Relaxed structures from a DFT study of interstitial Mg in HfZrO4 (P-1)

They can include metastable forms and reference structures, such as a clean host or a free molecule. Learned potentials proposed many of the starting structures, and made any amorphous part.

A periodic cell (Hf12MgO48Zr12, charge +1, net moment 1 μB), relaxed in HSE06:
73
Lattice="-6.0065 5.1987 -5.2178 -6.0416 -5.2094 -5.2139 -3.3502 0.0228 10.493" pbc="T T T"
O -8.568 -0.863 -7.054
Zr -10.285 0.189 -6.703
Hf -7.409 -2.373 -6.354
O -9.03 1.783 -6.095
Hf -7.092 2.881 -6.054
O -10.91 -1.267 -5.294
O -6.359 -3.951 -5.162
O -11.35 1.277 -5.098
O -6.2 1.286 -5.051
O -8.102 -1.732 -4.416
O -8.057 3.493 -4.357
Hf -9.829 -2.812 -4.106
Hf -9.824 2.419 -4.128
Zr -12.035 -0.21 -3.66
Zr -6.941 -0.214 -3.669
O -8.632 0.9 -3.423
O -5.335 -1.379 -2.744
O -10.447 -1.336 -2.699
O -5.295 3.842 -2.651
O -5.838 -3.861 -2.502
O -5.784 1.324 -2.455
O -10.93 1.385 -2.474
O -2.464 -1.02 -1.824
O -7.641 -0.848 -1.79
O -12.713 -0.796 -1.728
O -7.618 4.348 -1.75
Zr -4.21 0.201 -1.517
Zr -14.486 0.254 -1.512
Zr -9.371 0.256 -1.493
Hf -6.465 -2.371 -1.076
Hf -6.45 2.806 -1.04
O -8.166 -3.446 -0.785
O -8.189 1.75 -0.766
O -3.048 1.714 -0.808
O -4.877 -1.262 -0.112
O -10.013 -1.237 -0.096
O -5.356 1.273 0.137
O -10.533 1.3 0.162
O -7.189 -1.702 0.826
O -12.286 -1.76 0.881
O -7.178 3.48 0.852
Hf -8.916 -2.778 1.098
Hf -8.95 2.464 1.13
Zr -11.133 -0.251 1.516
Zr -6.033 -0.18 1.542
Zr -0.874 -0.179 1.613
O -7.753 -4.315 1.808
O -12.918 0.92 1.818
O -2.607 0.891 1.834
O -7.802 0.9 1.85
O -9.584 -1.268 2.512
O -4.469 -1.315 2.502
Mg -11.998 2.447 2.481
O -10.049 -3.767 2.732
O -4.936 1.37 2.735
O -9.369 3.872 2.682
O -10.193 1.465 2.79
O -6.763 -0.81 3.475
Zr -8.457 0.267 3.724
Zr -3.348 0.251 3.731
Hf -5.544 2.833 4.147
Hf -5.592 -2.356 4.164
O -7.348 -3.393 4.404
O -7.305 1.797 4.467
O -9.194 -1.225 5.111
O -3.992 -1.248 5.119
O -4.426 1.317 5.32
O -9.006 4.031 5.304
O -6.406 -1.771 6.077
Hf -8.245 -2.771 6.198
Hf -7.941 2.378 6.445
Zr -5.005 -0.186 6.8
O -6.816 0.847 7.104

A periodic cell (Hf12MgO48Zr12), relaxed in HSE06:
73
Lattice="-6.0065 5.1987 -5.2178 -6.0416 -5.2094 -5.2139 -3.3502 0.0228 10.493" pbc="T T T"
O -8.533 -0.868 -7.006
Zr -10.271 0.174 -6.705
Hf -7.376 -2.388 -6.283
Hf -7.408 2.819 -6.335
O -9.192 1.789 -6.073
O -10.919 -1.286 -5.303
O -6.578 1.353 -5.215
O -6.291 -4 -5.067
O -11.418 1.25 -5.06
O -8.082 -1.735 -4.408
O -8.169 3.506 -4.419
Hf -4.751 -2.994 -4.07
Hf -9.806 -2.807 -4.091
Hf -9.849 2.379 -4.113
Zr -12.058 -0.226 -3.66
Zr -6.854 -0.171 -3.731
O -8.643 0.905 -3.398
O -5.205 -1.335 -2.797
O -10.464 -1.349 -2.696
O -5.374 3.827 -2.703
O -5.774 1.329 -2.47
O -10.954 1.352 -2.463
O -5.853 -3.864 -2.449
O -7.591 -0.873 -1.796
O -2.467 -0.785 -1.776
O -7.672 4.294 -1.769
O -12.739 -0.841 -1.735
Zr -9.349 0.209 -1.525
Zr -4.217 0.221 -1.477
Zr -14.46 0.197 -1.415
Hf -6.442 2.806 -1.061
Hf -6.468 -2.376 -1.047
O -8.161 1.708 -0.772
O -3.054 1.737 -0.778
O -8.179 -3.46 -0.745
O -10.019 -1.278 -0.083
O -4.925 -1.243 -0.095
O -10.496 1.25 0.103
O -5.358 1.272 0.179
O -7.196 3.472 0.835
O -12.359 -1.774 0.86
O -7.193 -1.723 0.895
Hf -8.911 -2.792 1.142
Hf -8.927 2.378 1.085
Zr -11.188 -0.257 1.521
Zr -0.933 -0.279 1.54
Zr -6.043 -0.172 1.611
O -12.936 0.766 1.843
O -7.769 -4.338 1.862
O -7.772 0.884 1.851
O -2.618 0.888 1.863
O -9.618 -1.333 2.526
O -4.513 -1.339 2.554
O -9.478 3.85 2.578
O -10.179 1.412 2.661
O -10.011 -3.847 2.819
O -4.927 1.349 2.79
O -6.79 -0.781 3.682
Zr -3.337 0.236 3.748
Zr -8.679 0.312 3.689
Hf -5.575 -2.397 4.192
Hf -5.582 2.815 4.192
O -7.358 1.827 4.385
O -7.293 -3.486 4.511
O -9.104 -1.378 5.132
O -3.995 -1.268 5.17
O -9.16 3.937 5.175
O -4.435 1.272 5.398
Mg -7.442 -0.382 5.806
O -6.262 -1.795 6.174
Hf -8.122 2.321 6.267
Zr -4.921 -0.171 6.892
O -6.698 0.887 7.065

A periodic cell (Hf12MgO48Zr12, charge +2), relaxed in DD-RSH-CAM:
73
Lattice="-6.0065 5.1987 -5.2178 -6.0416 -5.2094 -5.2139 -3.3502 0.0228 10.493" pbc="T T T"
O -8.583 -0.885 -7.081
Zr -10.286 0.181 -6.714
Hf -7.422 -2.375 -6.348
O -9.027 1.775 -6.091
Hf -7.109 2.885 -6.057
O -10.922 -1.269 -5.31
O -6.332 -3.935 -5.152
O -11.336 1.274 -5.098
O -6.198 1.3 -5.052
O -8.111 -1.708 -4.446
O -8.066 3.521 -4.385
Hf -9.823 -2.809 -4.104
Hf -9.813 2.416 -4.133
Zr -12.035 -0.205 -3.673
Zr -6.944 -0.21 -3.673
O -8.612 0.922 -3.403
O -5.338 -1.371 -2.751
O -10.473 -1.329 -2.71
O -5.316 3.853 -2.672
O -5.835 -3.863 -2.503
O -5.747 1.323 -2.454
O -10.917 1.373 -2.466
O -2.485 -1.022 -1.857
O -7.652 -0.87 -1.818
O -12.764 -0.845 -1.775
O -7.636 4.326 -1.777
Zr -9.36 0.247 -1.501
Zr -4.207 0.197 -1.501
Zr -14.457 0.26 -1.514
Hf -6.471 -2.371 -1.077
Hf -6.444 2.806 -1.053
O -8.17 -3.465 -0.757
O -3.043 1.697 -0.79
O -8.171 1.731 -0.749
O -4.891 -1.263 -0.115
O -10.031 -1.245 -0.104
O -10.498 1.298 0.167
O -5.346 1.273 0.152
O -12.308 -1.725 0.844
O -7.204 -1.676 0.805
O -7.186 3.5 0.823
Hf -8.904 -2.773 1.103
Hf -8.897 2.437 1.114
Zr -11.142 -0.248 1.513
Zr -6.027 -0.188 1.553
Zr -0.884 -0.174 1.606
O -7.726 -4.277 1.845
O -12.911 0.938 1.829
O -7.777 0.912 1.879
O -2.59 0.917 1.859
O -9.606 -1.281 2.509
O -4.474 -1.324 2.509
Mg -12.02 2.435 2.523
O -9.51 3.927 2.576
O -10.054 -3.815 2.739
O -4.908 1.364 2.756
O -10.173 1.492 2.78
O -6.77 -0.841 3.474
Zr -3.329 0.249 3.726
Zr -8.45 0.26 3.73
Hf -5.558 2.836 4.139
Hf -5.575 -2.37 4.165
O -7.331 -3.411 4.443
O -7.292 1.764 4.486
O -9.181 -1.234 5.117
O -4.034 -1.232 5.154
O -9.014 4.024 5.259
O -4.438 1.312 5.356
O -6.316 -1.763 6.13
Hf -8.241 -2.774 6.22
Hf -7.946 2.4 6.43
Zr -5.054 -0.123 6.778
O -6.78 0.889 7.114

A periodic cell (Hf12MgO48Zr12, charge +1, net moment 1 μB), relaxed in DD-RSH-CAM:
73
Lattice="-6.0065 5.1987 -5.2178 -6.0416 -5.2094 -5.2139 -3.3502 0.0228 10.493" pbc="T T T"
O -8.497 -0.851 -6.988
Zr -10.248 0.204 -6.69
Hf -7.373 -2.415 -6.26
Hf -7.354 2.792 -6.259
O -9.094 1.73 -5.98
O -10.925 -1.284 -5.305
O -6.258 -3.93 -5.056
O -11.389 1.259 -5.055
O -6.302 1.274 -5.102
O -8.086 -1.744 -4.407
O -8.117 3.49 -4.389
Hf -4.721 -2.887 -4.068
Hf -9.838 -2.817 -4.098
Hf -9.822 2.381 -4.098
Zr -12.054 -0.231 -3.661
Zr -6.943 -0.219 -3.669
O -8.639 0.87 -3.376
O -10.487 -1.355 -2.702
O -5.341 -1.357 -2.699
O -5.357 3.859 -2.686
O -10.941 1.336 -2.464
O -5.774 1.339 -2.473
O -5.83 -3.865 -2.439
O -12.779 -0.907 -1.756
O -7.658 -0.897 -1.787
O -2.495 -0.877 -1.782
O -7.662 4.308 -1.787
Zr -9.375 0.195 -1.49
Zr -4.237 0.193 -1.488
Zr -14.441 0.215 -1.413
Hf -6.457 2.811 -1.056
Hf -6.478 -2.389 -1.037
O -8.174 1.719 -0.78
O -3.047 1.723 -0.806
O -8.193 -3.494 -0.738
O -10.062 -1.289 -0.08
O -4.923 -1.266 -0.076
O -10.49 1.26 0.103
O -5.348 1.265 0.162
O -7.21 3.499 0.807
O -12.39 -1.734 0.862
O -7.235 -1.707 0.856
Hf -8.927 -2.831 1.124
Hf -8.934 2.418 1.065
Zr -11.19 -0.207 1.548
Zr -6.041 -0.205 1.59
Zr -0.927 -0.22 1.563
O -7.765 0.913 1.808
O -7.749 -4.311 1.9
O -12.926 0.842 1.88
O -2.617 0.898 1.859
O -9.669 -1.446 2.528
O -4.49 -1.35 2.548
O -10.279 1.485 2.647
O -9.486 3.868 2.592
O -10.049 -3.904 2.839
O -4.92 1.342 2.787
O -6.783 -0.838 3.532
Zr -8.777 0.242 3.465
Zr -3.342 0.224 3.744
Hf -5.561 -2.42 4.164
Hf -5.595 2.795 4.201
O -7.276 -3.482 4.527
O -7.286 1.655 4.535
O -4.013 -1.275 5.174
O -9.056 -1.209 5.193
O -9.133 3.95 5.203
Mg -7.218 -0.162 5.366
O -4.467 1.239 5.423
O -6.322 -1.674 6.087
Hf -8.076 2.459 6.373
Zr -4.953 -0.214 6.934
O -6.872 0.805 7.018

A periodic cell (Hf12MgO48Zr12, net moment 2 μB), relaxed in DD-RSH-CAM:
73
Lattice="-6.0065 5.1987 -5.2178 -6.0416 -5.2094 -5.2139 -3.3502 0.0228 10.493" pbc="T T T"
O -8.517 -0.863 -6.99
Zr -10.254 0.2 -6.692
Hf -7.359 -2.402 -6.273
Hf -7.348 2.792 -6.268
O -9.096 1.722 -5.983
O -10.927 -1.285 -5.301
O -6.279 -3.94 -5.063
O -11.389 1.258 -5.054
O -6.308 1.279 -5.094
O -8.084 -1.739 -4.405
O -8.119 3.484 -4.385
Hf -9.832 -2.815 -4.101
Hf -9.826 2.382 -4.098
Zr -12.06 -0.236 -3.656
Zr -6.932 -0.219 -3.664
O -8.639 0.87 -3.377
O -10.48 -1.358 -2.703
O -5.349 -1.366 -2.698
O -5.36 3.849 -2.677
O -10.939 1.335 -2.464
O -5.801 1.333 -2.461
O -5.835 -3.874 -2.438
O -7.66 -0.895 -1.786
O -2.506 -0.881 -1.76
O -7.666 4.311 -1.785
O -12.762 -0.889 -1.748
Zr -9.372 0.206 -1.487
Zr -4.228 0.192 -1.491
Zr -14.477 0.2 -1.434
Hf -6.47 2.808 -1.05
Hf -6.473 -2.39 -1.044
O -8.177 1.714 -0.777
O -3.041 1.728 -0.804
O -8.174 -3.491 -0.744
O -10.06 -1.27 -0.083
O -4.921 -1.265 -0.079
O -10.502 1.265 0.106
O -5.345 1.265 0.162
O -7.21 3.495 0.81
O -12.383 -1.748 0.872
O -7.229 -1.699 0.853
Hf -8.926 -2.818 1.13
Hf -8.968 2.441 1.083
Zr -11.197 -0.21 1.544
Zr -6.047 -0.197 1.586
Zr -0.927 -0.225 1.565
O -7.772 0.922 1.813
O -7.756 -4.33 1.873
O -12.947 0.807 1.871
O -2.62 0.895 1.855
O -9.667 -1.387 2.514
O -4.502 -1.344 2.533
O -9.406 3.815 2.634
O -10.304 1.457 2.652
O -10.006 -3.826 2.834
O -4.928 1.344 2.778
O -6.789 -0.833 3.529
Zr -8.757 0.278 3.496
Zr -3.353 0.232 3.751
Hf -5.579 -2.424 4.169
Hf -5.585 2.798 4.203
O -7.295 -3.497 4.496
O -7.272 1.658 4.546
O -3.991 -1.281 5.136
O -9.063 -1.205 5.187
O -9.137 3.948 5.221
Mg -7.121 -0.168 5.375
O -4.419 1.293 5.389
O -6.355 -1.77 6.084
Hf -8.068 -2.872 6.405
Hf -8.079 2.446 6.384
Zr -4.951 -0.201 6.938
O -6.915 0.807 7.04

A periodic cell (Hf12MgO48Zr12, charge -1, net moment 1 μB), relaxed in DD-RSH-CAM:
73
Lattice="-6.0065 5.1987 -5.2178 -6.0416 -5.2094 -5.2139 -3.3502 0.0228 10.493" pbc="T T T"
Mg -10.451 0.208 -7.308
O -8.624 -0.821 -6.987
Hf -7.39 -2.393 -6.336
Hf -7.402 2.838 -6.303
O -9.096 1.711 -5.99
O -10.951 -1.338 -5.306
O -6.303 -3.925 -5.18
O -6.222 1.326 -5.094
O -11.532 1.414 -5.07
Zr -9.213 -0.118 -5.004
O -8.166 3.55 -4.473
O -8.101 -1.85 -4.375
Hf -9.924 2.502 -4.107
Zr -12.035 -0.126 -3.712
Zr -6.848 -0.168 -3.595
O -8.572 1.076 -3.335
O -10.345 -1.214 -2.828
O -5.442 3.867 -2.801
O -5.274 -1.373 -2.683
O -5.944 -3.815 -2.614
O -10.95 1.41 -2.424
O -5.773 1.395 -2.448
O -2.545 -0.865 -1.848
O -12.76 -0.831 -1.802
O -7.66 -0.823 -1.783
O -7.697 4.34 -1.821
Zr -4.26 0.225 -1.514
Zr -14.513 0.262 -1.515
Zr -9.365 0.283 -1.466
Hf -6.474 -2.41 -1.108
Hf -6.476 2.885 -1.076
O -8.25 -3.43 -0.798
O -3.074 1.718 -0.799
O -8.168 1.757 -0.741
O -10.087 -1.207 -0.113
O -4.954 -1.223 -0.099
O -5.411 1.257 0.14
O -10.489 1.332 0.164
O -7.294 -1.646 0.794
O -7.24 3.564 0.786
O -12.367 -1.681 0.856
Hf -8.975 -2.768 1.105
Hf -3.855 2.308 1.106
Hf -8.93 2.462 1.112
Zr -6.128 -0.183 1.53
Zr -0.955 -0.187 1.474
Zr -11.204 -0.129 1.561
O -12.878 0.961 1.676
O -7.799 -4.251 1.836
O -2.696 0.828 1.819
O -7.785 0.959 1.873
O -9.657 -1.298 2.524
O -4.557 -1.261 2.53
O -9.602 3.912 2.508
O -10.1 -3.816 2.75
O -10.089 1.39 2.786
O -4.949 1.439 2.765
O -6.837 -0.828 3.426
Zr -3.37 0.257 3.727
Zr -8.526 0.279 3.762
Hf -5.636 -2.324 4.162
Hf -5.606 2.873 4.177
O -7.354 -3.403 4.397
O -7.292 1.776 4.467
O -9.17 -1.232 5.123
O -4.051 -1.216 5.12
O -9.161 3.984 5.107
O -4.499 1.322 5.368
O -6.374 -1.647 6.019
Hf -8.115 -2.753 6.308
Hf -8.051 2.443 6.355
Zr -5.18 -0.173 6.764
O -6.873 0.929 7.074

A periodic cell (Hf12MgO48Zr12, charge -2), relaxed in DD-RSH-CAM:
73
Lattice="-6.0065 5.1987 -5.2178 -6.0416 -5.2094 -5.2139 -3.3502 0.0228 10.493" pbc="T T T"
Mg -10.444 0.189 -7.284
O -8.646 -0.85 -7.017
Hf -7.393 -2.373 -6.31
Hf -7.429 2.827 -6.291
O -9.146 1.673 -5.982
O -10.929 -1.314 -5.346
O -6.29 -3.946 -5.182
O -6.207 1.321 -5.095
Zr -9.146 -0.148 -4.959
O -8.175 3.516 -4.475
O -8.045 -1.927 -4.317
Hf -9.975 2.427 -4.127
Zr -11.971 -0.088 -3.744
Zr -6.812 -0.183 -3.603
O -8.535 1.075 -3.328
O -10.304 -1.201 -2.857
O -5.449 3.871 -2.816
O -5.241 -1.392 -2.673
O -5.949 -3.831 -2.614
O -10.955 1.407 -2.402
O -5.757 1.409 -2.445
O -2.546 -0.867 -1.842
O -12.752 -0.834 -1.817
O -7.645 -0.793 -1.78
O -7.697 4.348 -1.82
Zr -4.27 0.225 -1.503
Zr -14.503 0.264 -1.531
Zr -9.349 0.293 -1.476
Hf -6.497 -2.397 -1.127
Hf -6.466 2.899 -1.07
O -8.294 -3.402 -0.825
O -3.068 1.715 -0.796
O -8.162 1.767 -0.738
O -10.1 -1.198 -0.124
O -4.97 -1.206 -0.096
O -5.419 1.268 0.138
O -5.686 -3.692 0.17
O -10.475 1.342 0.173
O -12.375 -1.674 0.844
O -7.338 -1.595 0.783
O -7.223 3.569 0.78
Hf -8.978 -2.765 1.102
Hf -3.835 2.32 1.098
Hf -8.912 2.474 1.112
Zr -6.12 -0.185 1.525
Zr -0.97 -0.203 1.461
Zr -11.204 -0.13 1.562
O -12.872 0.961 1.695
O -7.805 -4.228 1.839
O -2.72 0.789 1.804
O -7.78 0.976 1.886
O -9.656 -1.285 2.528
O -4.577 -1.273 2.534
O -9.604 3.914 2.504
O -10.107 -3.803 2.758
O -10.102 1.389 2.798
O -4.951 1.451 2.762
O -6.847 -0.833 3.426
Zr -3.379 0.255 3.717
Zr -8.529 0.279 3.761
Hf -5.633 -2.32 4.166
Hf -5.612 2.883 4.168
O -7.338 -3.419 4.409
O -7.286 1.772 4.468
O -9.126 -1.247 5.128
O -4.047 -1.211 5.12
O -9.172 3.967 5.092
O -4.511 1.32 5.373
O -6.367 -1.65 6.027
Hf -8.118 -2.77 6.316
Hf -8.049 2.444 6.354
Zr -5.179 -0.171 6.768
O -6.875 0.926 7.075

A periodic cell (Hf12MgO48Zr12, charge +1, net moment 1 μB), relaxed in DD-RSH-CAM:
73
Lattice="-6.0065 5.1987 -5.2178 -6.0416 -5.2094 -5.2139 -3.3502 0.0228 10.493" pbc="T T T"
O -8.583 -0.89 -7.076
Zr -10.279 0.188 -6.709
Hf -7.415 -2.379 -6.354
O -9.024 1.772 -6.095
Hf -7.1 2.883 -6.054
O -10.922 -1.269 -5.302
O -6.344 -3.944 -5.152
O -11.334 1.276 -5.093
O -6.196 1.292 -5.046
O -8.115 -1.709 -4.441
O -8.069 3.516 -4.379
Hf -9.823 -2.812 -4.105
Hf -9.818 2.422 -4.134
Zr -12.038 -0.211 -3.66
Zr -6.95 -0.213 -3.671
O -8.617 0.924 -3.404
O -5.358 -1.374 -2.752
O -10.461 -1.335 -2.707
O -5.311 3.844 -2.654
O -5.83 -3.87 -2.496
O -10.913 1.383 -2.466
O -5.769 1.321 -2.445
O -2.474 -1.041 -1.844
O -7.659 -0.87 -1.815
O -12.725 -0.819 -1.75
O -7.637 4.325 -1.774
Zr -4.203 0.199 -1.515
Zr -14.471 0.253 -1.506
Zr -9.364 0.258 -1.493
Hf -6.47 -2.37 -1.079
Hf -6.458 2.807 -1.037
O -8.149 -3.47 -0.762
O -3.039 1.693 -0.787
O -8.179 1.728 -0.744
O -4.891 -1.264 -0.123
O -10.027 -1.238 -0.103
O -5.346 1.276 0.148
O -10.522 1.303 0.173
O -7.206 -1.677 0.802
O -7.192 3.508 0.831
O -12.299 -1.742 0.858
Hf -8.91 -2.783 1.1
Hf -8.946 2.468 1.132
Zr -11.142 -0.252 1.514
Zr -6.042 -0.179 1.542
Zr -0.878 -0.182 1.613
O -7.729 -4.288 1.836
O -12.907 0.932 1.834
O -7.79 0.922 1.876
O -2.589 0.917 1.858
O -9.6 -1.267 2.503
O -4.486 -1.313 2.493
Mg -11.985 2.448 2.469
O -10.026 -3.775 2.744
O -4.92 1.366 2.743
O -9.375 3.892 2.683
O -10.182 1.471 2.793
O -6.78 -0.836 3.455
Zr -8.454 0.266 3.722
Zr -3.339 0.254 3.729
Hf -5.551 2.831 4.146
Hf -5.597 -2.36 4.165
O -7.334 -3.417 4.431
O -7.293 1.769 4.49
O -9.199 -1.233 5.106
O -4.005 -1.247 5.114
O -4.408 1.32 5.321
O -9.018 4.027 5.299
O -6.41 -1.769 6.072
Hf -8.236 -2.77 6.207
Hf -7.939 2.382 6.444
Zr -5.014 -0.178 6.803
O -6.811 0.867 7.127

A periodic cell (Hf12MgO48Zr12), relaxed in DD-RSH-CAM:
73
Lattice="-6.0065 5.1987 -5.2178 -6.0416 -5.2094 -5.2139 -3.3502 0.0228 10.493" pbc="T T T"
O -8.549 -0.895 -7.028
Zr -10.265 0.175 -6.703
Hf -7.377 -2.387 -6.282
Hf -7.409 2.817 -6.333
O -9.175 1.766 -6.046
O -10.931 -1.288 -5.314
O -6.566 1.366 -5.212
O -6.277 -4.002 -5.059
O -11.407 1.253 -5.048
O -8.095 -1.715 -4.432
O -8.18 3.526 -4.44
Hf -4.748 -2.995 -4.068
Hf -9.802 -2.807 -4.092
Hf -9.843 2.38 -4.11
Zr -12.063 -0.225 -3.661
Zr -6.858 -0.168 -3.733
O -8.627 0.928 -3.374
O -5.22 -1.336 -2.805
O -10.475 -1.344 -2.705
O -5.393 3.832 -2.71
O -10.938 1.348 -2.453
O -5.762 1.328 -2.463
O -5.836 -3.867 -2.44
O -12.757 -0.864 -1.76
O -7.603 -0.893 -1.815
O -2.485 -0.811 -1.802
O -7.691 4.273 -1.793
Zr -9.342 0.21 -1.524
Zr -4.213 0.218 -1.478
Zr -14.457 0.196 -1.417
Hf -6.448 2.808 -1.063
Hf -6.472 -2.377 -1.046
O -3.038 1.712 -0.761
O -8.167 -3.479 -0.724
O -8.148 1.689 -0.749
O -10.031 -1.279 -0.09
O -4.935 -1.247 -0.106
O -10.484 1.255 0.111
O -5.345 1.275 0.188
O -12.367 -1.755 0.841
O -7.21 3.496 0.811
O -7.207 -1.7 0.876
Hf -8.907 -2.791 1.142
Hf -8.925 2.381 1.086
Zr -11.193 -0.254 1.523
Zr -0.94 -0.279 1.537
Zr -6.046 -0.17 1.61
O -7.751 -4.311 1.886
O -12.919 0.79 1.87
O -7.756 0.908 1.87
O -2.603 0.909 1.885
O -9.629 -1.33 2.52
O -4.529 -1.339 2.547
O -9.492 3.859 2.571
O -10.161 1.408 2.668
O -10.006 -3.855 2.822
O -4.912 1.346 2.798
O -6.8 -0.798 3.664
Zr -8.668 0.311 3.685
Zr -3.332 0.238 3.75
Hf -5.578 -2.398 4.194
Hf -5.584 2.817 4.189
O -7.344 1.808 4.404
O -7.28 -3.511 4.533
O -9.108 -1.379 5.127
O -4.006 -1.268 5.164
O -9.17 3.936 5.166
O -4.423 1.274 5.409
Mg -7.454 -0.382 5.817
O -6.273 -1.778 6.156
Hf -8.12 2.324 6.267
Zr -4.929 -0.171 6.891
O -6.706 0.881 7.066

A periodic cell (Hf12MgO48Zr12, charge +2), relaxed in HSE06:
73
Lattice="-6.0065 5.1987 -5.2178 -6.0416 -5.2094 -5.2139 -3.3502 0.0228 10.493" pbc="T T T"
O -8.498 -0.888 -7.027
Zr -10.267 0.189 -6.73
Hf -7.391 -2.433 -6.289
Hf -7.383 2.778 -6.277
O -9.1 1.703 -6.004
O -10.935 -1.268 -5.317
O -6.26 -3.962 -5.117
O -6.271 1.248 -5.079
O -11.41 1.264 -5.072
O -8.106 -1.751 -4.404
O -8.105 3.446 -4.394
Hf -9.849 -2.804 -4.125
Hf -9.822 2.375 -4.101
Zr -12.079 -0.194 -3.67
Zr -6.927 -0.243 -3.672
O -8.656 0.853 -3.384
O -5.358 -1.374 -2.701
O -10.527 -1.324 -2.714
O -5.327 3.843 -2.709
O -5.825 -3.869 -2.474
O -5.831 1.335 -2.474
O -10.969 1.378 -2.434
O -7.663 -0.899 -1.755
O -2.54 -0.896 -1.776
O -12.841 -0.845 -1.77
O -7.642 4.319 -1.795
Zr -14.584 0.147 -1.457
Zr -9.35 0.212 -1.504
Zr -4.258 0.207 -1.504
Hf -6.464 2.812 -1.071
Hf -6.476 -2.41 -1.047
O -8.236 -3.496 -0.81
O -8.195 1.736 -0.753
O -3.078 1.737 -0.81
O -10.086 -1.289 -0.118
O -4.94 -1.273 -0.073
O -5.38 1.273 0.124
O -10.464 1.254 0.196
Hf -9.182 -2.881 0.886
O -12.331 -1.769 0.857
O -7.255 -1.775 0.911
O -7.193 3.494 0.851
Hf -8.871 2.375 1.173
Zr -6.001 -0.177 1.536
Zr -0.91 -0.232 1.534
Zr -11.188 -0.234 1.59
O -12.886 0.844 1.826
O -2.629 0.866 1.789
O -7.808 -4.193 1.883
O -7.723 0.866 1.883
O -9.46 -1.464 2.546
O -4.439 -1.341 2.551
O -9.574 3.836 2.584
O -10.139 -3.893 2.736
O -4.945 1.365 2.707
Mg -7.607 -2.407 2.792
O -10.048 1.313 2.802
O -6.715 -0.896 3.506
Zr -3.359 0.189 3.648
Zr -8.502 0.269 3.8
Hf -5.648 2.837 4.105
Hf -5.39 -2.4 4.318
O -7.313 -3.414 4.413
O -7.346 1.771 4.451
O -9.131 -1.27 5.163
O -3.941 -1.253 5.203
O -9.148 3.922 5.187
O -4.594 1.207 5.267
O -6.289 -1.785 6.116
Hf -8.06 -2.807 6.374
Hf -8.043 2.399 6.393
Zr -5.181 -0.234 6.834
O -6.895 0.846 7.066

A periodic cell (Hf12MgO48Zr12, charge +2), relaxed in DD-RSH-CAM:
73
Lattice="-6.0065 5.1987 -5.2178 -6.0416 -5.2094 -5.2139 -3.3502 0.0228 10.493" pbc="T T T"
O -8.512 -0.911 -7.057
Zr -10.264 0.19 -6.726
Hf -7.394 -2.436 -6.285
Hf -7.383 2.773 -6.275
O -9.086 1.678 -5.982
O -10.944 -1.271 -5.329
O -6.248 -3.961 -5.109
O -6.26 1.247 -5.068
O -11.402 1.266 -5.061
O -8.118 -1.728 -4.424
O -8.121 3.468 -4.416
Hf -9.846 -2.801 -4.124
Hf -9.818 2.372 -4.102
Zr -12.079 -0.199 -3.675
Zr -6.93 -0.24 -3.675
O -8.639 0.873 -3.355
O -5.373 -1.369 -2.712
O -10.54 -1.321 -2.719
O -5.338 3.848 -2.718
O -5.811 -3.874 -2.464
O -5.815 1.332 -2.464
O -10.952 1.377 -2.427
O -12.858 -0.86 -1.794
O -7.677 -0.918 -1.772
O -2.557 -0.922 -1.802
O -7.657 4.297 -1.821
Zr -14.586 0.146 -1.453
Zr -9.347 0.214 -1.5
Zr -4.255 0.205 -1.502
Hf -6.465 2.812 -1.071
Hf -6.473 -2.412 -1.046
O -8.221 -3.515 -0.79
O -3.063 1.711 -0.785
O -8.179 1.713 -0.73
O -10.09 -1.296 -0.121
O -4.953 -1.274 -0.078
O -5.365 1.275 0.131
O -10.46 1.257 0.2
O -12.347 -1.742 0.834
O -7.208 3.513 0.83
Hf -9.178 -2.883 0.884
O -7.261 -1.771 0.913
Hf -8.873 2.374 1.171
Zr -6.004 -0.175 1.53
Zr -0.911 -0.236 1.528
Zr -11.192 -0.229 1.584
O -12.872 0.863 1.843
O -2.612 0.887 1.815
O -7.799 -4.181 1.902
O -7.707 0.885 1.905
O -9.466 -1.468 2.543
O -4.451 -1.334 2.544
O -9.588 3.842 2.578
O -10.131 -3.903 2.744
O -4.931 1.358 2.711
Mg -7.619 -2.409 2.794
O -10.038 1.307 2.807
O -6.728 -0.908 3.486
Zr -3.355 0.187 3.651
Zr -8.501 0.282 3.807
Hf -5.65 2.839 4.102
Hf -5.389 -2.399 4.32
O -7.316 -3.409 4.409
O -7.327 1.754 4.472
O -9.14 -1.272 5.152
O -3.949 -1.255 5.197
O -9.161 3.922 5.177
O -4.584 1.209 5.272
O -6.305 -1.764 6.093
Hf -8.059 -2.805 6.375
Hf -8.045 2.398 6.389
Zr -5.186 -0.235 6.833
O -6.878 0.871 7.093
